Relaxed crystal structures

Hg2ZnO3 (Cmc21), relaxed in r2SCAN:
{"group": "Cmc2_1", "cell": {"a": 10.633, "b": 6.261, "c": 5.542}, "sites": [["Hg", "8b", 0.161, 0.1674, 0], ["Zn", "4a", 0, 0.3431, 0.484], ["O", "4a", 0, 0.3736, 0.1298], ["O", "8b", 0.1503, 0.1827, 0.5757]]}

NaHg11Zn5RuO18 (P1), relaxed in r2SCAN:
{"group": "P1", "cell": {"a": 8.403, "b": 8.271, "c": 8.188, "alpha": 86.53, "beta": 88.03, "gamma": 87.72}, "sites": [["Ru", "1a", 0.0648, 0.1249, 0.455], ["Na", "1a", 0.7895, 0.3995, 0.7686], ["Hg", "1a", 0.0533, 0.9184, 0.1125], ["Hg", "1a", 0.4614, 0.1016, 0.4923], ["Hg", "1a", 0.7612, 0.2208, 0.1174], ["Hg", "1a", 0.1131, 0.5536, 0.4065], ["Hg", "1a", 0.4666, 0.7321, 0.7844], ["Hg", "1a", 0.4053, -0.0046, 0.1047], ["Hg", "1a", 0.6601, 0.4453, 0.4373], ["Hg", "1a", 0.0664, 0.7757, 0.7215], ["Hg", "1a", 0.1027, 0.4863, -0.0103], ["Hg", "1a", 0.4349, 0.7275, 0.3574], ["Hg", "1a", 0.7626, -0.0088, 0.7585], ["Zn", "1a", 0.3647, 0.3859, 0.7073], ["Zn", "1a", 0.7266, 0.6468, 0.0452], ["Zn", "1a", 0.4364, 0.3999, 0.0964], ["Zn", "1a", 0.8034, 0.7948, 0.4208], ["Zn", "1a", 0.1238, 0.1649, 0.8185], ["O", "1a", 0.9321, 0.9713, 0.3322], ["O", "1a", 0.2045, 0.249, 0.6005], ["O", "1a", 0.5957, 0.498, 0.953], ["O", "1a", 0.2834, 0.3187, 0.9349], ["O", "1a", 0.7482, 0.6216, 0.2816], ["O", "1a", -0.0727, 0.1344, 0.6398], ["O", "1a", 0.2276, 0.9795, 0.4388], ["O", "1a", 0.5725, 0.2993, 0.6261], ["O", "1a", 0.949, 0.6788, 0.9971], ["O", "1a", 1.0353, 0.2812, 0.3068], ["O", "1a", 0.313, 0.6119, 0.6504], ["O", "1a", 0.6273, 0.8545, 0.9189], ["O", "1a", 0.168, 0.9331, 0.8748], ["O", "1a", 0.5529, 0.2452, 0.2481], ["O", "1a", 0.936, 0.6368, 0.5696], ["O", "1a", 0.9388, 0.2358, 0.95], ["O", "1a", 0.3074, 0.5531, 0.2407], ["O", "1a", 0.5885, 0.8529, 0.5006]]}

Hg12Zn5RhO18 (Cm), relaxed in r2SCAN:
{"group": "Cm", "cell": {"a": 12.686, "b": 10.43, "c": 8.426, "beta": 81.73}, "sites": [["Rh", "2a", 0.0528, 0, 0.4391], ["Zn", "2a", 0.4496, 0, 0.0936], ["Zn", "2a", 0.4098, 0, 0.7232], ["Zn", "2a", 0.7126, 0, 0.0574], ["Zn", "2a", 0.781, 0, 0.4496], ["Zn", "2a", 0.0908, 0, 0.7766], ["Hg", "4b", 0.949, 0.1506, 0.1253], ["Hg", "4b", 0.2911, 0.1559, 0.4307], ["Hg", "4b", 0.6134, 0.1692, 0.7744], ["Hg", "4b", 0.2225, 0.1449, 0.0646], ["Hg", "4b", 0.5677, 0.1583, 0.3867], ["Hg", "4b", 0.8701, 0.1824, 0.7519], ["O", "2a", 0.9231, 0, 0.3284], ["O", "2a", 0.1804, 0, 0.5625], ["O", "2a", 0.5849, 0, 0.9483], ["O", "2a", 0.3456, 0, 0.938], ["O", "2a", 0.6773, 0, 0.2908], ["O", "2a", -0.034, 0, 0.6498], ["O", "4b", 0.1157, 0.1348, 0.3024], ["O", "4b", 0.4526, 0.1565, 0.6186], ["O", "4b", 0.7947, 0.1565, 0.997], ["O", "4b", 0.0785, 0.1517, 0.9095], ["O", "4b", 0.4257, 0.1489, 0.237], ["O", "4b", 0.7386, 0.1591, 0.5641]]}

Hg12Zn6MoO17 (Cm), relaxed in r2SCAN:
{"group": "Cm", "cell": {"a": 12.492, "b": 11.674, "c": 8.523, "beta": 78.1}, "sites": [["Mo", "2a", 0.8562, 0, 0.3734], ["Zn", "2a", 0.1271, 0, 0.4147], ["Zn", "2a", 0.4887, 0, 0.1501], ["Zn", "2a", 0.4694, 0, 0.7872], ["Zn", "2a", 0.7062, 0, 0.0181], ["Zn", "2a", 0.6096, 0, 0.467], ["Zn", "2a", 0.1868, 0, 0.8058], ["Hg", "4b", 0.9563, 0.1199, 0.0946], ["Hg", "4b", 0.3172, 0.1658, 0.4909], ["Hg", "4b", 0.5752, 0.2396, 0.7429], ["Hg", "4b", 0.2833, 0.1641, 0.0723], ["Hg", "4b", 0.5553, 0.2292, 0.2929], ["Hg", "4b", 0.8181, 0.2136, 0.7464], ["O", "2a", 0.2147, 0, 0.5754], ["O", "2a", 0.5695, 0, 0.9322], ["O", "2a", 0.317, 0, 0.9154], ["O", "2a", 0.6234, 0, 0.244], ["O", "2a", -0.0369, 0, 0.48], ["O", "4b", 0.1714, 0.1505, 0.3183], ["O", "4b", 0.526, 0.1157, 0.6115], ["O", "4b", 0.794, 0.1435, 0.9804], ["O", "4b", 0.1095, 0.1408, 0.8945], ["O", "4b", 0.419, 0.1398, 0.2437], ["O", "4b", 0.7671, 0.1146, 0.4316]]}

LiHg10Zn6RuO18 (P1), relaxed in r2SCAN:
{"group": "P1", "cell": {"a": 8.129, "b": 8.299, "c": 8.333, "alpha": 79.2, "beta": 80.83, "gamma": 76.98}, "sites": [["Ru", "1a", 0.4546, 0.1219, 0.4747], ["Li", "1a", 0.0575, 0.7066, 0.6982], ["Hg", "1a", 0.7613, 0.5311, 0.775], ["Hg", "1a", 0.0818, 0.7694, 0.1005], ["Hg", "1a", 0.8057, 0.1187, 0.1021], ["Hg", "1a", 0.098, 0.4425, 0.4215], ["Hg", "1a", 0.3539, 0.7553, 0.7892], ["Hg", "1a", 0.3849, 0.0509, 0.0882], ["Hg", "1a", 0.6909, 0.4139, 0.4223], ["Hg", "1a", 0.0528, 0.3809, 0.0468], ["Hg", "1a", 0.3847, 0.7366, 0.3751], ["Hg", "1a", 0.7557, 0.0007, 0.7433], ["Zn", "1a", 0.0557, 0.0494, 0.4101], ["Zn", "1a", 0.3824, 0.3579, 0.7286], ["Zn", "1a", 0.722, 0.7068, 0.0629], ["Zn", "1a", 0.4394, 0.4277, 0.1091], ["Zn", "1a", 0.7882, 0.7906, 0.4255], ["Zn", "1a", 0.1003, 0.1026, 0.7656], ["O", "1a", 0.9388, 0.9281, 0.2947], ["O", "1a", 0.2654, 0.226, 0.6107], ["O", "1a", 0.5941, 0.564, 0.9857], ["O", "1a", 0.3419, 0.3284, 0.9633], ["O", "1a", 0.696, 0.6611, 0.3016], ["O", "1a", 0.0262, 0.958, 0.6422], ["O", "1a", 0.3101, 0.017, 0.3654], ["O", "1a", 0.5848, 0.2332, 0.5981], ["O", "1a", 0.9585, 0.6536, 0.944], ["O", "1a", 0.9729, 0.2804, 0.3132], ["O", "1a", 0.323, 0.594, 0.6417], ["O", "1a", 0.66, 0.9493, 1.0025], ["O", "1a", 0.251, 0.9501, 0.921], ["O", "1a", 0.5408, 0.2327, 0.2763], ["O", "1a", 0.9208, 0.6181, 0.5758], ["O", "1a", 0.9247, 0.2545, 0.8793], ["O", "1a", 0.2808, 0.5736, 0.2466], ["O", "1a", 0.5832, 0.9189, 0.5487]]}

Hg10Zn6TcO17(OH) (P1), relaxed in r2SCAN:
{"group": "P1", "cell": {"a": 8.213, "b": 8.371, "c": 8.336, "alpha": 74.87, "beta": 83.23, "gamma": 77.56}, "sites": [["Tc", "1a", 0.2674, 0.2773, 0.31], ["H", "1a", 1.0485, 0.4657, 0.5597], ["Hg", "1a", 0.6198, 0.4792, 0.775], ["Hg", "1a", 0.1441, 0.7742, 0.1068], ["Hg", "1a", 0.7131, 0.0809, 0.2327], ["Hg", "1a", 0.1387, 0.6796, 0.7603], ["Hg", "1a", 0.49, 0.8986, 0.6996], ["Hg", "1a", 0.3482, 0.1304, -0.0242], ["Hg", "1a", 0.8094, 0.3422, 0.4403], ["Hg", "1a", -0.032, 0.3953, -0.0361], ["Hg", "1a", 0.4683, 0.8187, 0.3391], ["Hg", "1a", 0.8012, 0.0123, 0.7952], ["Zn", "1a", 0.0465, 0.0167, 0.3911], ["Zn", "1a", 0.3764, 0.4472, 0.5229], ["Zn", "1a", 0.7312, 0.7226, 0.0584], ["Zn", "1a", 0.4633, 0.4851, 0.1222], ["Zn", "1a", 0.8397, 0.7163, 0.437], ["Zn", "1a", 0.1255, 0.129, 0.7251], ["O", "1a", 0.9412, 0.8964, 0.2778], ["O", "1a", 0.2456, 0.268, 0.5537], ["O", "1a", 0.6061, 0.5953, 0.9626], ["O", "1a", 0.3026, 0.3481, 0.0573], ["O", "1a", 0.6882, 0.6492, 0.2981], ["O", "1a", 0.0045, 0.0018, 0.6269], ["O", "1a", 0.2798, 0.0301, 0.3277], ["O", "1a", 0.6034, 0.3456, 0.6089], ["O", "1a", 0.9622, 0.6462, 0.9701], ["O", "1a", 0.0212, 0.2797, 0.2951], ["O", "1a", 0.3465, 0.6481, 0.6047], ["O", "1a", 0.6411, 0.9677, 1.001], ["O", "1a", 0.2968, 0.9448, 0.8693], ["O", "1a", 0.5216, 0.2679, 0.2927], ["O", "1a", 0.9506, 0.5363, 0.6004], ["O", "1a", 0.9754, 0.1725, 0.9126], ["O", "1a", 0.2813, 0.5229, 0.2923], ["O", "1a", 0.6695, 0.8792, 0.5209]]}

Hg10Zn6BeTcO18 (P1), relaxed in r2SCAN:
{"group": "P1", "cell": {"a": 8.568, "b": 8.529, "c": 8.415, "alpha": 73.79, "beta": 78.57, "gamma": 76.58}, "sites": [["Tc", "1a", 0.2895, 0.2678, 0.3182], ["Be", "1a", 0.139, 0.4739, 0.4861], ["Hg", "1a", 0.5948, 0.4906, 0.7912], ["Hg", "1a", 0.0804, 0.8257, 0.0592], ["Hg", "1a", 0.7188, 0.109, 0.3055], ["Hg", "1a", 0.1282, 0.6456, 0.7553], ["Hg", "1a", 0.49, 0.9104, 0.7081], ["Hg", "1a", 0.3496, 0.1605, 0.963], ["Hg", "1a", 0.8517, 0.3498, 0.4571], ["Hg", "1a", 0.9287, 0.3719, 0.9405], ["Hg", "1a", 0.4876, 0.8219, 0.3378], ["Hg", "1a", 0.8112, -0.0125, 0.7867], ["Zn", "1a", 0.0714, 0.0156, 0.3865], ["Zn", "1a", 0.4434, 0.4169, 0.5106], ["Zn", "1a", 0.6984, 0.7059, 0.0492], ["Zn", "1a", 0.3266, 0.5872, 0.0789], ["Zn", "1a", 0.8419, 0.7262, 0.4175], ["Zn", "1a", 0.1221, 0.1191, 0.7233], ["O", "1a", 0.9287, 0.9353, 0.2904], ["O", "1a", 0.2258, 0.2879, 0.5635], ["O", "1a", 0.5379, 0.6204, 0.969], ["O", "1a", 0.3502, 0.3418, 0.0724], ["O", "1a", 0.6987, 0.6541, 0.2916], ["O", "1a", 0.0268, -0.0157, 0.6281], ["O", "1a", 0.3021, 0.0243, 0.3291], ["O", "1a", 0.6389, 0.3466, 0.6253], ["O", "1a", 0.9134, 0.614, 0.9329], ["O", "1a", 0.0553, 0.2715, 0.3007], ["O", "1a", 0.3472, 0.605, 0.6079], ["O", "1a", 0.6235, 0.947, -0.0326], ["O", "1a", 0.2969, 0.9938, 0.8613], ["O", "1a", 0.5139, 0.2726, 0.3504], ["O", "1a", 0.9716, 0.5491, 0.5484], ["O", "1a", 0.9586, 0.1429, 0.9164], ["O", "1a", 0.2574, 0.5109, 0.3174], ["O", "1a", 0.6609, 0.8582, 0.5271]]}

Hg10Zn6BeTcO18 (P1), relaxed in HSEsol:
{"group": "P1", "cell": {"a": 8.534, "b": 8.502, "c": 8.407, "alpha": 73.99, "beta": 78.01, "gamma": 76.09}, "sites": [["Tc", "1a", 0.29, 0.2675, 0.3205], ["Be", "1a", 0.137, 0.4739, 0.486], ["Hg", "1a", 0.5895, 0.4985, 0.7847], ["Hg", "1a", 0.0805, 0.8332, 0.0565], ["Hg", "1a", 0.7195, 0.1076, 0.3139], ["Hg", "1a", 0.1244, 0.6403, 0.7576], ["Hg", "1a", 0.4909, 0.9117, 0.7108], ["Hg", "1a", 0.3502, 0.161, 0.9667], ["Hg", "1a", 0.8521, 0.354, 0.4559], ["Hg", "1a", 0.9253, 0.3704, 0.9357], ["Hg", "1a", 0.4907, 0.8275, 0.3336], ["Hg", "1a", 0.815, -0.0138, 0.7854], ["Zn", "1a", 0.0734, 0.0177, 0.389], ["Zn", "1a", 0.4395, 0.4169, 0.5105], ["Zn", "1a", 0.6954, 0.7061, 0.0443], ["Zn", "1a", 0.3234, 0.5853, 0.0804], ["Zn", "1a", 0.8418, 0.7294, 0.4135], ["Zn", "1a", 0.1247, 0.1181, 0.7236], ["O", "1a", 0.9299, 0.9386, 0.2943], ["O", "1a", 0.2245, 0.2882, 0.5635], ["O", "1a", 0.5346, 0.6201, 0.9668], ["O", "1a", 0.3506, 0.3392, 0.0763], ["O", "1a", 0.6997, 0.6625, 0.284], ["O", "1a", 0.0288, -0.0146, 0.6295], ["O", "1a", 0.3045, 0.0252, 0.3296], ["O", "1a", 0.6379, 0.3588, 0.6172], ["O", "1a", 0.9103, 0.6101, 0.9268], ["O", "1a", 0.0569, 0.2715, 0.3059], ["O", "1a", 0.3408, 0.6033, 0.6114], ["O", "1a", 0.6227, 0.9463, -0.0438], ["O", "1a", 0.2984, 1.0001, 0.8619], ["O", "1a", 0.5134, 0.2688, 0.3531], ["O", "1a", 0.967, 0.5489, 0.5445], ["O", "1a", 0.9566, 0.1418, 0.9157], ["O", "1a", 0.2588, 0.5083, 0.319], ["O", "1a", 0.6558, 0.8569, 0.5264]]}

Hg10Zn6MoO15(BO3) (P1), relaxed in r2SCAN:
{"group": "P1", "cell": {"a": 8.627, "b": 8.862, "c": 8.55, "alpha": 69.16, "beta": 75.72, "gamma": 80.94}, "sites": [["Mo", "1a", 0.3817, 0.1952, 0.2674], ["B", "1a", 0.0952, 0.4858, 0.5039], ["Hg", "1a", 0.5379, 0.5108, 0.831], ["Hg", "1a", 0.0919, 0.87, 0.081], ["Hg", "1a", 0.8356, 0.1063, 0.3584], ["Hg", "1a", 0.1161, 0.6771, 0.8936], ["Hg", "1a", 0.49, 0.9017, 0.6822], ["Hg", "1a", 0.4796, 0.158, 0.8737], ["Hg", "1a", 0.7427, 0.3813, 0.4049], ["Hg", "1a", 0.9229, 0.3385, 0.9362], ["Hg", "1a", 0.5186, 0.8192, 0.2928], ["Hg", "1a", 0.8568, 0.9852, 0.7614], ["Zn", "1a", 0.1413, -0.1276, 0.4861], ["Zn", "1a", 0.3404, 0.5108, 0.5785], ["Zn", "1a", 0.6999, 0.6726, 0.032], ["Zn", "1a", 0.2796, 0.586, 0.1482], ["Zn", "1a", 0.8351, 0.7183, 0.4219], ["Zn", "1a", 0.1632, 0.1456, 0.7088], ["O", "1a", 0.9902, 0.8893, 0.343], ["O", "1a", 0.1478, 0.3816, 0.6493], ["O", "1a", 0.5003, 0.5938, 1.0301], ["O", "1a", 0.5759, 0.215, 0.1502], ["O", "1a", 0.7135, 0.6592, 0.2679], ["O", "1a", 0.064, 1.0454, 0.5894], ["O", "1a", 0.3234, -0.0084, 0.2907], ["O", "1a", 0.5473, 0.4359, 0.6296], ["O", "1a", 0.8796, 0.5754, 0.9086], ["O", "1a", 0.2516, 0.3571, 0.1654], ["O", "1a", 0.2607, 0.7076, 0.6335], ["O", "1a", 0.6554, 0.9079, 0.9266], ["O", "1a", 0.3165, 0.9964, 0.839], ["O", "1a", 0.3814, 0.2036, 0.4675], ["O", "1a", 0.9401, 0.5085, 0.4909], ["O", "1a", 0.9845, 0.1132, 0.928], ["O", "1a", 0.2209, 0.5726, 0.3821], ["O", "1a", 0.6608, 0.8617, 0.4894]]}

LiHg10Zn6RuO18 (P1), relaxed in r2SCAN:
{"group": "P1", "cell": {"a": 8.283, "b": 8.232, "c": 8.689, "alpha": 80.31, "beta": 79.48, "gamma": 85.77}, "sites": [["Ru", "1a", 0.2387, 0.2685, 0.315], ["Li", "1a", 0.0815, 0.5974, 0.4603], ["Hg", "1a", 0.6881, 0.566, 0.768], ["Hg", "1a", 0.0704, 0.7447, 0.0815], ["Hg", "1a", 0.599, 0.0886, 0.1659], ["Hg", "1a", 0.1836, 0.6908, 0.7945], ["Hg", "1a", 0.5351, 1.0079, 0.596], ["Hg", "1a", 0.3116, 0.1311, 0.9327], ["Hg", "1a", 0.7906, 0.3122, 0.4773], ["Hg", "1a", 0.9288, 0.3419, 1.0071], ["Hg", "1a", 0.3816, 0.8245, 0.3637], ["Hg", "1a", 0.8242, 0.9334, 0.8403], ["Zn", "1a", -0.0219, -0.0132, 0.4042], ["Zn", "1a", 0.4136, 0.4493, 0.5245], ["Zn", "1a", 0.6489, 0.6383, 0.132], ["Zn", "1a", 0.3305, 0.519, 0.0534], ["Zn", "1a", 0.767, 0.7245, 0.4048], ["Zn", "1a", 0.122, 0.1208, 0.6845], ["O", "1a", 0.992, 0.7857, 0.3115], ["O", "1a", 0.2361, 0.2814, 0.53], ["O", "1a", 0.5342, 0.6006, 0.968], ["O", "1a", 0.2519, 0.3002, 0.0744], ["O", "1a", 0.5649, 0.6381, 0.358], ["O", "1a", -0.0116, 0.9594, 0.6367], ["O", "1a", 0.231, 0.0262, 0.3329], ["O", "1a", 0.5724, 0.3198, 0.6295], ["O", "1a", 0.8611, 0.5344, 1.1187], ["O", "1a", -0.0008, 0.2348, 0.3385], ["O", "1a", 0.2575, 0.6268, 0.5736], ["O", "1a", 0.6831, 0.8894, 1.0575], ["O", "1a", 0.3278, 0.9885, 0.763], ["O", "1a", 0.4796, 0.2685, 0.2791], ["O", "1a", 0.8508, 0.5679, 0.571], ["O", "1a", 1.0025, 0.1504, 0.8936], ["O", "1a", 0.2322, 0.5029, 0.2771], ["O", "1a", 0.7224, 0.9645, 0.4233]]}
